Relaxed surfaces of Pb3Zr2TiO9 (P3m1)

Miller indices refer to the conventional cell with roughly a = 5.9 Å, c = 7.3 Å. A slab's termination, or an adsorbate's site, needn't be the most stable one. Unless it was free, the lattice is the bulk crystal's, which may come from another functional.

A (10-10) slab (27 O, 9 Pb, 3 Ti and 6 Zr atoms), relaxed in r2SCAN with the first 20 atoms held:
45
Lattice="5.7874 0 0 0 7.2013 0 0 0 30.0361" pbc="T T F"
Ti 2.894 1.467 11.731
Pb 2.894 4.698 11.731
O 0 5.323 11.805
O 1.54 2.865 12.512
O 4.247 2.865 12.512
O 2.894 0.58 13.404
Zr 0 3.84 13.401
Pb 0 7.189 13.401
O 1.383 5.323 14.2
O 4.405 5.323 14.2
Pb 2.894 2.396 15.072
Zr 2.894 6.323 15.072
O 0 2.865 15.18
O 1.449 0.58 15.906
O 4.338 0.58 15.906
Ti 0 1.467 16.743
Pb 0 4.698 16.743
O 2.894 5.323 16.817
O 1.353 2.865 17.524
O 4.434 2.865 17.524
O 3.38 2.72 7.186
Pb 3.728 0.615 7.419
O 5.554 0.679 8.558
Zr 2.927 4.024 8.577
O 1.321 5.145 8.927
O 4.279 5.314 9.129
Zr 0.055 6.311 9.958
O 2.901 2.854 10.145
Pb 5.765 2.32 10.215
O 1.437 0.56 10.898
O 4.371 0.582 11.034
O 5.778 0.576 18.385
Zr 2.885 3.908 18.407
Pb 2.824 7.147 18.38
O 1.437 5.337 19.06
O 4.237 5.307 19.254
Pb 5.745 2.309 19.9
O 2.856 2.908 20.262
Zr 5.78 6.141 20.278
O 1.424 0.464 20.812
O 4.417 0.515 20.997
Ti 2.856 1.417 21.398
O 0.391 4.828 21.659
Pb 2.495 4.442 22.216
O 2.583 2.302 22.891

A (11-20) slab (36 O, 12 Pb, 4 Ti and 8 Zr atoms), relaxed in r2SCAN with the first 24 atoms held:
60
Lattice="7.2013 0 0 0 10.024 0 0 0 26.7621" pbc="T T F"
O 0.58 0.003 11.934
Pb 2.396 1.671 11.934
Zr 6.323 1.671 11.934
O 5.323 3.415 11.934
Zr 3.84 5.012 11.934
Pb 7.189 5.012 11.934
O 2.865 6.791 11.934
Ti 1.467 8.353 11.934
Pb 4.698 8.353 11.934
O 5.323 5.81 13.317
O 2.865 9.135 13.287
O 5.323 0.798 13.445
O 0.58 2.505 13.379
O 0.58 7.517 13.383
O 2.865 4.123 13.475
Zr 3.84 0 14.828
Pb 7.189 0 14.828
O 2.865 1.779 14.828
Ti 1.467 3.341 14.828
Pb 4.698 3.341 14.828
O 0.58 5.015 14.828
Pb 2.396 6.683 14.828
Zr 6.323 6.683 14.828
O 5.323 8.427 14.828
Pb 2.673 7.127 6.946
O 2.953 9.129 7.636
O 4.874 5.861 7.792
O 0.627 7.464 7.793
O 0.355 4.4 8.614
O 2.693 1.854 8.764
Pb 5.199 3.878 8.834
Zr 6.249 6.812 8.855
O 5.413 8.611 8.947
Pb 0.583 9.487 8.975
Zr 3.869 0.091 9.105
Ti 1.623 3.304 9.324
O 2.866 4.236 10.288
O 5.286 0.954 10.362
O 5.467 5.651 10.475
O 0.448 7.678 10.546
O 0.628 2.533 10.623
O 2.842 9.315 10.571
O 0.628 7.545 16.14
O 0.448 2.666 16.216
O 2.842 4.303 16.191
O 5.467 0.639 16.287
O 5.286 5.966 16.4
O 2.866 9.248 16.474
Ti 1.623 8.316 17.439
Zr 3.869 5.103 17.657
O 5.413 3.599 17.815
Pb 0.583 4.475 17.787
Zr 6.249 1.8 17.907
Pb 5.199 8.89 17.928
O 2.693 6.866 17.998
O 0.355 9.412 18.148
O 4.874 0.849 18.97
O 0.627 2.452 18.969
O 2.953 4.117 19.126
Pb 2.673 2.115 19.816

A (10-10) slab (54 O, 18 Pb, 6 Ti and 12 Zr atoms), relaxed in r2SCAN with the first 46 atoms held:
90
Lattice="9.2386 0 0 1.9878 9.0222 0 0 0 30.9467" pbc="T T F"
O 9.659 4.05 11.786
O 6.034 8.561 11.786
O 8.786 1.489 12.512
O 6.97 3.748 12.512
O 5.16 6 12.512
O 3.345 8.259 12.512
Pb 5.475 0.688 13.349
Ti 8.569 3.174 13.349
Pb 1.849 5.199 13.349
Ti 4.944 7.686 13.349
O 4.149 3.334 13.423
O 9.762 7.845 13.423
O 3.198 0.594 14.13
O 1.268 2.995 14.13
O 8.811 5.105 14.13
O 6.881 7.507 14.13
Zr 2.993 2.405 15.019
O 7.878 2.619 15.022
Pb 5.603 4.503 15.019
Zr 8.606 6.916 15.019
O 4.252 7.13 15.022
Pb 11.217 9.014 15.019
O 5.015 2.256 15.818
O 3.283 4.412 15.818
O 10.628 6.768 15.818
O 8.896 8.923 15.818
Zr 6.741 1.705 16.69
Pb 9.293 3.756 16.69
Zr 3.116 6.217 16.69
Pb 5.668 8.267 16.69
O 2.233 1.795 16.798
O 7.846 6.306 16.798
O 8.783 1.493 17.524
O 6.973 3.745 17.524
O 5.157 6.004 17.524
O 3.348 8.256 17.524
Ti 1.143 0.919 18.361
O 5.962 1.079 18.435
Pb 3.662 2.943 18.361
Ti 6.757 5.43 18.361
O 2.336 5.59 18.435
Pb 9.275 7.454 18.361
O 3.081 0.74 19.142
O 1.385 2.849 19.142
O 8.694 5.251 19.142
O 6.999 7.361 19.142
O 9.481 1.266 7.357
O 7.294 4.518 7.352
O 4.687 5.468 8.095
Pb 3.678 3.373 8.313
O 2.566 7.594 8.326
Pb 9.293 7.621 8.267
Ti 1.143 0.274 8.489
Pb 8.421 2.886 8.488
Ti 6.459 5.596 8.456
O 1.454 3.641 8.63
O 6.821 7.475 8.776
O 2.967 0.609 9.008
O 8.868 5.729 9.337
Zr 4.675 0.109 10.015
Pb 4.013 6.769 10.02
O 0.382 0.604 10.154
O 6.255 4.825 10.164
Zr 1.206 4.88 10.17
O 8.784 8.718 10.417
O 3.358 4.467 10.495
O 4.989 2.076 10.608
O 1.725 6.72 10.919
Zr 5.047 3.822 11.595
Zr 10.451 8.564 11.597
Pb 1.825 1.479 11.783
Pb 7.513 5.984 11.75
O 0.327 0.302 19.929
Pb 8.108 2.71 19.91
Pb 4.381 7.28 19.903
O 6.046 4.815 20.024
Zr 4.988 0.273 20.146
Zr 1.368 4.769 20.161
O 10.42 6.676 20.942
O 4.68 2.049 21.12
O 6.76 0.139 21.184
O 3.122 4.668 21.183
Zr 4.924 3.952 21.47
O 9.184 4.007 21.475
O 5.672 8.329 21.528
Zr 10.598 8.518 21.465
Pb 7.766 5.687 21.974
O 2.727 8.868 22.826
Pb 2.711 0.681 22.893
O 6.119 4.491 22.873

A (0001) slab (36 O, 12 Pb, 4 Ti and 8 Zr atoms), relaxed in r2SCAN with the first 26 atoms held:
60
Lattice="5.7874 0 0 0 10.024 0 0 0 29.4025" pbc="T T F"
O 0 1.597 12.243
O 1.511 4.214 12.243
O 4.276 4.214 12.243
O 2.894 6.609 12.243
O 1.383 9.226 12.243
O 4.405 9.226 12.243
Zr 0 3.341 13.243
Zr 2.894 8.353 13.243
Pb 0 0 14.109
Pb 2.894 5.012 14.109
O 1.445 2.507 14.701
O 4.343 2.507 14.701
O 0 5.009 14.701
O 1.449 7.519 14.701
O 4.338 7.519 14.701
O 2.894 10.021 14.701
Ti 2.894 1.671 15.588
Ti 0 6.683 15.588
Pb 0 3.341 16.517
Pb 2.894 8.353 16.517
O 1.54 0.889 16.986
O 4.247 0.889 16.986
O 2.894 3.233 16.986
O 1.353 5.901 16.986
O 4.434 5.901 16.986
O 0 8.245 16.986
Pb 4.359 4.136 7.138
O 2.71 1.577 7.342
O 5.397 6.115 7.403
O 0.271 3.137 7.946
Pb 3.117 9.727 8.461
Ti 1.765 2.451 8.563
Ti 5.731 6.789 8.983
O 2.935 3.736 9.247
O 5.778 8.62 9.266
O 1.523 1.067 9.821
O 4.207 0.858 9.985
O 1.35 6.132 9.955
O 4.426 6.175 10.086
Zr 2.851 5.085 10.782
Zr 0.04 10.007 10.761
Pb 3.09 1.521 11.851
Pb 5.728 6.498 12.157
Zr 2.891 5.018 18.018
Zr 0.028 0.011 18.128
Pb 2.844 1.552 18.818
Pb 0.038 6.69 18.839
O 2.821 6.837 19.043
O 1.734 9.468 19.202
O 0.088 1.759 19.295
O 4.353 4.514 19.502
O 1.605 4.401 19.555
O 4.643 9.32 19.723
Zr 0.043 3.471 20.27
Zr 2.945 8.254 20.318
O 4.407 7.194 21.516
O 1.646 8.09 21.791
Pb 3.551 5.158 21.857
Pb 5.577 9.02 22.033
O 5.315 3.826 22.105

A (01-11) slab (54 O, 18 Pb, 6 Ti and 12 Zr atoms), relaxed in r2SCAN with the first 36 atoms held:
90
Lattice="9.2386 0 0 3.6254 10.9923 0 0 0 27.3412" pbc="T T F"
O 6.798 0.805 11.614
O 8.611 6.301 11.614
O 4.92 4.471 11.705
O 6.733 9.967 11.705
O 1.21 2.648 11.766
O 3.023 8.144 11.766
Pb 9.118 0.04 11.945
Pb 7.241 3.706 11.95
Pb 10.931 5.536 11.945
Pb 9.054 9.202 11.95
Pb 3.487 1.897 12.001
Pb 5.3 7.393 12.001
O 2.058 0.943 13.69
O 8.608 1.729 13.667
O 5.787 2.73 13.671
O 2.906 3.514 13.69
O 9.515 4.482 13.667
O 6.653 5.356 13.671
O 3.871 6.44 13.69
O 10.42 7.225 13.667
O 7.599 8.226 13.671
O 4.718 9.01 13.69
O 11.328 9.978 13.667
O 8.465 10.852 13.671
Zr 6.566 0.881 13.816
Ti 0.968 2.728 13.847
Zr 8.379 6.378 13.816
Ti 2.781 8.224 13.847
Zr 4.63 4.567 13.863
Zr 6.443 10.063 13.863
O 1.185 2.656 15.727
O 2.997 8.152 15.727
O 6.733 0.826 15.819
O 8.546 6.323 15.819
O 4.836 4.499 15.88
O 6.649 9.995 15.88
Pb 3.098 1.89 7.638
O 1.042 2.74 7.611
O 3.209 8.488 7.63
O 6.73 9.532 7.636
Pb 5.32 7.632 7.672
Pb 8.922 8.823 7.745
Pb 12.597 10.812 7.722
O 6.942 0.842 7.757
Pb 7.54 3.056 7.829
O 8.61 6.484 7.772
Pb 10.73 5.605 7.855
O 3.094 3.475 9.327
O 2.104 0.861 9.444
O 5.817 2.659 9.437
O 3.887 6.27 9.387
O 9.586 4.696 9.623
O 6.723 5.379 9.567
O 10.39 7.218 9.561
O 8.605 10.84 9.604
Ti 6.521 0.815 9.656
O 8.407 1.982 9.663
Zr 0.99 2.768 9.701
Ti 8.315 6.357 9.659
Zr 2.858 8.212 9.688
O 7.822 8.168 9.748
O 4.967 8.784 9.721
Zr 6.594 9.998 9.658
O 11.499 10.211 9.68
Zr 4.812 4.525 9.758
Pb 11.005 5.57 15.892
Pb 8.912 9.276 16.104
Pb 7.315 3.628 16.218
Pb 5.633 7.573 16.171
Pb 3.785 1.61 16.277
Pb 3.988 10.917 16.25
Zr 1.13 2.746 17.709
Ti 4.68 4.594 17.661
Zr 2.845 8.179 17.716
O 4.769 9.096 17.732
O 2.055 0.846 17.758
Zr 6.665 0.853 17.789
O 8.548 1.78 17.836
O 5.738 2.731 17.773
O 3.066 3.604 17.84
O 9.423 4.536 17.804
O 6.585 5.346 17.825
O 3.928 6.292 17.81
Zr 8.377 6.364 17.808
O 10.323 7.183 17.82
O 7.504 8.203 17.789
O 8.418 10.931 17.784
O 11.276 10.016 17.935
Ti 6.562 10.027 18.277
O 6.545 10.02 19.901
